Relaxed point defects in ZrSO (P213)

Each is one defect in a periodic cell, named by the atoms that it adds and removes. Nearby atoms may have rearranged, and its site needn't be the most stable one. Unless it was free, the lattice is the bulk crystal's, which may come from another functional.

N in place of one O atom (NO15S16Zr16, atomic moments summing to 0.7 μB), loosely relaxed in r2SCAN:
48
Lattice="5.7227 -5.7227 -5.7227 5.7227 5.7227 -5.7227 5.7227 -5.7227 5.7227" pbc="T T T"
O 9.47 -1.985 -7.715
S 10.476 0.946 -7.63
S 12.403 -1.911 -6.692
O 13.42 -4.83 -6.608
O 7.692 0.886 -6.627
Zr 9.001 -3.271 -6.141
Zr 14.718 -3.277 -6.119
Zr 8.99 2.441 -6.129
Zr 6.145 -5.309 -5.314
Zr 11.848 -5.328 -5.336
Zr 6.13 0.399 -5.334
O 10.557 -3.774 -4.86
O 4.856 -3.747 -4.835
S 9.53 -0.982 -4.77
O 4.854 1.965 -4.829
O 6.612 -6.601 -3.751
O 12.328 -6.618 -3.767
S 7.654 -3.796 -3.807
S 13.357 -3.837 -3.835
O 6.588 -0.892 -3.776
S 7.631 1.907 -3.842
Zr 11.06 -2.463 -3.297
Zr 5.31 -2.449 -3.262
Zr 5.325 3.265 -3.273
Zr 8.185 -6.145 -2.457
Zr 13.895 -6.137 -2.472
Zr 8.152 -0.388 -2.465
O 9.467 -7.72 -1.979
O 3.725 -1.985 -1.978
S 10.478 -4.779 -1.912
N 9.526 -1.922 -1.918
S 4.764 0.949 -1.915
S 10.489 0.944 -1.891
S 12.402 -7.626 -0.982
S 6.675 -1.912 -0.985
S 12.376 -1.89 -0.968
O 7.684 -4.858 -0.904
O 1.983 0.884 -0.884
Zr 8.991 -3.303 -0.384
Zr 6.129 -5.327 0.388
O 4.836 -3.767 0.882
S 3.813 -0.982 0.95
S 9.554 -0.966 0.947
S 9.535 -6.692 0.958
S 7.616 -3.828 1.901
O 6.613 -6.602 1.962
Zr 5.311 -2.461 2.443
Zr 8.17 -6.131 3.263

N in place of one O atom (NO15S16Zr16, charge +2, atomic moments summing to 0.7 μB), loosely relaxed in r2SCAN:
48
Lattice="5.7227 -5.7227 -5.7227 5.7227 5.7227 -5.7227 5.7227 -5.7227 5.7227" pbc="T T T"
Zr 11.078 -2.431 -8.937
O 9.479 -1.983 -7.661
S 12.411 -1.899 -6.695
O 7.742 0.863 -6.651
O 13.4 -4.775 -6.595
Zr 8.989 -3.286 -6.118
Zr 6.135 -5.339 -5.358
Zr 6.171 0.404 -5.394
Zr 11.844 -5.264 -5.298
O 10.578 -3.751 -4.818
O 4.935 1.927 -4.723
S 9.556 -1.028 -4.63
S 7.613 -3.82 -3.86
S 7.68 2.003 -3.921
O 6.637 -6.607 -3.785
O 12.346 -6.613 -3.797
S 13.394 -3.799 -3.832
O 6.586 -0.859 -3.806
Zr 5.319 -2.484 -3.393
Zr 11.218 -2.481 -3.322
Zr 8.05 -0.109 -2.577
Zr 13.92 -6.166 -2.481
Zr 8.172 -6.102 -2.485
Zr 2.522 -0.42 -2.445
O 9.473 -7.661 -2.016
O 3.864 -1.97 -1.991
S 4.791 -4.786 -1.944
S 10.451 -4.643 -1.899
S 10.451 0.929 -1.944
S 4.81 0.951 -1.874
N 8.53 -1.944 -1.53
S 6.897 -1.969 -1.053
S 12.394 -7.631 -0.995
S 12.388 -1.92 -1.011
O 7.662 -4.879 -0.874
O 1.986 0.868 -0.902
Zr 3.317 -3.282 -0.468
Zr 9.005 -8.948 -0.446
Zr 8.995 -3.483 -0.112
Zr 6.111 -5.352 0.402
O 10.544 -9.503 0.833
O 4.893 -3.724 0.814
S 9.55 -6.666 0.913
S 3.864 -0.961 0.894
S 9.562 -1.023 0.959
O 6.695 -6.626 1.949
S 7.603 -3.861 1.979
Zr 5.305 -2.441 2.426

N in place of one O atom (NO35S36Zr36, charge -1), relaxed in r2SCAN:
108
Lattice="0 -5.7227 -11.4454 -11.4454 0 5.7227 -5.7227 11.4454 0" pbc="T T T"
O -0.894 -3.751 -10.564
S -3.826 -3.821 -9.55
O -4.84 -0.888 -9.47
S -3.828 1.896 -9.546
O -4.84 4.828 -9.47
Zr -6.135 -2.456 -8.991
Zr -6.136 3.265 -8.991
Zr -8.994 -0.408 -8.183
Zr -3.274 -0.412 -8.175
Zr -8.994 5.313 -8.178
O -7.702 -1.978 -7.706
O -1.987 -1.98 -7.701
O -7.701 3.746 -7.695
S -6.688 -4.762 -7.624
S -6.691 0.962 -7.626
S -6.696 6.679 -7.623
S -10.489 -1.903 -6.696
S -4.767 -1.904 -6.682
S -10.486 3.821 -6.689
S -4.762 3.816 -6.687
O -9.471 -4.844 -6.615
O -9.479 0.885 -6.619
O -3.749 0.88 -6.609
O -9.478 6.608 -6.615
Zr -8.181 -3.27 -6.129
Zr -2.462 -3.274 -6.126
Zr -13.901 2.448 -6.131
Zr -8.187 2.448 -6.127
Zr -11.039 -5.318 -5.316
Zr -11.036 0.396 -5.313
Zr -5.323 0.401 -5.311
Zr -11.048 6.136 -5.313
Zr -5.309 6.134 -5.324
O -6.633 -3.768 -4.837
S -13.35 -0.966 -4.763
S -7.62 -0.959 -4.797
S -1.902 -0.967 -4.761
O -12.337 1.964 -4.836
O -6.613 1.975 -4.836
S -13.346 4.747 -4.767
S -7.621 4.757 -4.767
O -6.615 7.69 -4.836
S -9.561 -3.835 -3.836
O -10.563 -0.91 -3.766
S -9.551 1.9 -3.834
S -3.822 1.906 -3.829
O -10.561 4.831 -3.755
O -4.837 4.833 -3.753
S -9.547 7.617 -3.827
O -4.844 -0.867 -3.738
Zr -11.855 -2.457 -3.268
Zr -11.851 3.261 -3.272
Zr -6.134 3.268 -3.268
Zr -6.126 8.985 -3.274
Zr -6.17 -2.453 -3.228
Zr -8.951 -0.448 -2.456
Zr -3.272 -0.41 -2.462
Zr -14.712 5.314 -2.458
Zr -8.997 5.318 -2.465
N -7.689 -1.966 -1.965
O -13.425 3.735 -1.98
O -7.7 3.755 -1.978
O -7.69 9.472 -1.977
S -12.409 0.952 -1.904
S -6.674 0.982 -1.895
S -0.963 0.964 -1.905
S -12.405 6.648 -1.898
S -6.687 6.682 -1.898
S -10.518 -1.899 -0.958
S -10.482 3.816 -0.969
S -4.76 3.828 -0.965
S -10.461 9.553 -0.951
O -9.462 0.877 -0.871
O -3.744 0.89 -0.89
O -15.211 6.603 -0.909
O -9.469 6.608 -0.891
O -3.749 6.604 -0.886
Zr -13.899 2.445 -0.411
Zr -8.181 2.447 -0.415
Zr -2.455 2.456 -0.414
Zr -13.899 8.214 -0.447
Zr -8.18 8.181 -0.412
Zr -11.033 0.4 0.398
Zr -5.316 0.408 0.403
Zr -11.046 6.134 0.396
Zr -5.318 6.131 0.406
O -12.33 1.972 0.882
O -6.609 1.978 0.888
O -12.313 7.704 0.879
O -6.611 7.697 0.884
S -7.614 -0.95 0.98
S -13.348 4.759 0.954
S -7.622 4.76 0.957
S -7.621 10.481 0.961
S -9.55 1.903 1.899
S -15.276 7.622 1.9
S -9.543 7.622 1.897
O -10.558 -0.888 1.977
O -10.561 4.838 1.97
O -10.556 10.561 1.975
Zr -11.856 3.271 2.446
Zr -11.856 8.99 2.445
Zr -8.986 -0.411 3.263
Zr -14.718 5.321 3.257
O -13.423 3.752 3.743
S -12.412 6.682 3.82
O -13.42 9.466 3.751
S -16.206 9.542 4.759

N in place of one O atom (NO35S36Zr36, charge +1), relaxed in r2SCAN:
108
Lattice="0 -5.7227 -11.4454 -11.4454 0 5.7227 -5.7227 11.4454 0" pbc="T T T"
S -3.806 -3.828 -9.561
S -3.832 1.942 -9.557
O -4.835 -0.869 -9.483
Zr -6.117 -2.448 -9.028
Zr -6.109 3.317 -9
Zr -8.976 -0.386 -8.195
Zr -3.28 -0.386 -8.186
Zr -9.004 5.323 -8.189
O -7.675 -1.954 -7.735
O -2.004 -1.958 -7.685
S -6.676 0.998 -7.655
O -7.691 3.771 -7.721
S -6.705 -4.758 -7.644
S -6.687 6.706 -7.617
S -10.457 -1.889 -6.679
S -4.771 -1.898 -6.706
S -10.492 3.816 -6.707
S -4.76 3.82 -6.705
O -9.469 0.905 -6.634
O -3.75 0.893 -6.618
O -9.479 6.606 -6.625
O -9.469 -4.812 -6.448
Zr -8.135 -3.199 -6.153
Zr -8.173 2.464 -6.152
Zr -2.472 -3.267 -6.123
Zr -13.901 2.456 -6.135
Zr -11.133 -5.397 -5.41
Zr -11.045 0.424 -5.351
Zr -5.323 0.414 -5.337
Zr -11.027 6.088 -5.328
Zr -5.354 6.114 -5.293
O -6.573 -3.767 -4.891
O -12.176 -3.744 -4.809
S -13.35 -0.979 -4.762
S -1.913 -0.958 -4.75
S -7.602 -0.931 -4.827
O -12.345 1.971 -4.84
O -6.614 1.977 -4.849
S -7.63 4.748 -4.762
O -6.635 7.692 -4.823
S -13.341 4.762 -4.748
O -4.844 -0.891 -3.777
O -10.609 -0.844 -3.757
S -9.552 1.903 -3.843
S -3.831 1.893 -3.82
S -9.55 7.599 -3.829
O -10.55 4.813 -3.746
O -4.845 4.815 -3.74
O -16.262 5.011 -3.747
S -9.17 -3.441 -3.441
Zr -6.122 -2.488 -3.346
Zr -6.13 3.246 -3.272
Zr -11.851 3.254 -3.264
Zr -6.153 8.99 -3.267
Zr -11.87 -2.411 -3.201
Zr -9.07 -0.383 -2.48
Zr -3.304 -0.418 -2.473
Zr -8.988 5.29 -2.45
N -8.153 -2.419 -2.421
Zr -14.652 5.309 -2.415
Zr -3.276 5.297 -2.445
O -13.409 3.73 -1.955
O -7.69 3.713 -1.976
O -7.73 9.464 -1.967
S -6.724 0.874 -1.916
S -0.98 0.945 -1.907
S -12.41 0.958 -1.888
S -12.383 6.63 -1.87
S -6.692 6.679 -1.896
S -10.477 3.802 -0.952
S -4.752 3.798 -0.955
S -10.574 9.528 -1.003
S -10.546 -1.874 -0.918
O -9.491 0.886 -0.868
O -3.743 0.874 -0.889
O -9.475 6.594 -0.893
O -3.749 6.605 -0.882
O -15.213 6.562 -0.84
Zr -13.898 2.442 -0.386
Zr -8.189 2.433 -0.408
Zr -2.43 2.447 -0.38
Zr -13.943 8.109 -0.38
Zr -8.198 8.158 -0.409
Zr -11.045 0.403 0.438
Zr -5.326 0.393 0.382
Zr -11.038 6.117 0.407
Zr -5.327 6.147 0.402
S -7.65 -0.992 0.896
O -12.331 1.974 0.911
O -6.607 1.961 0.865
S -7.618 4.761 0.938
O -12.341 7.676 0.892
O -6.612 7.729 0.883
S -7.647 10.483 0.94
S -13.349 4.751 0.979
S -9.541 1.897 1.939
S -15.298 7.609 1.917
S -9.554 7.634 1.887
O -10.56 -0.883 2.016
O -10.55 4.834 1.981
O -10.576 10.56 1.957
Zr -11.872 8.989 2.43
Zr -11.844 3.277 2.468
Zr -8.998 -0.377 3.305
O -13.443 9.486 3.731
O -13.411 3.732 3.772
S -12.419 6.687 3.814
S -16.224 9.534 4.759
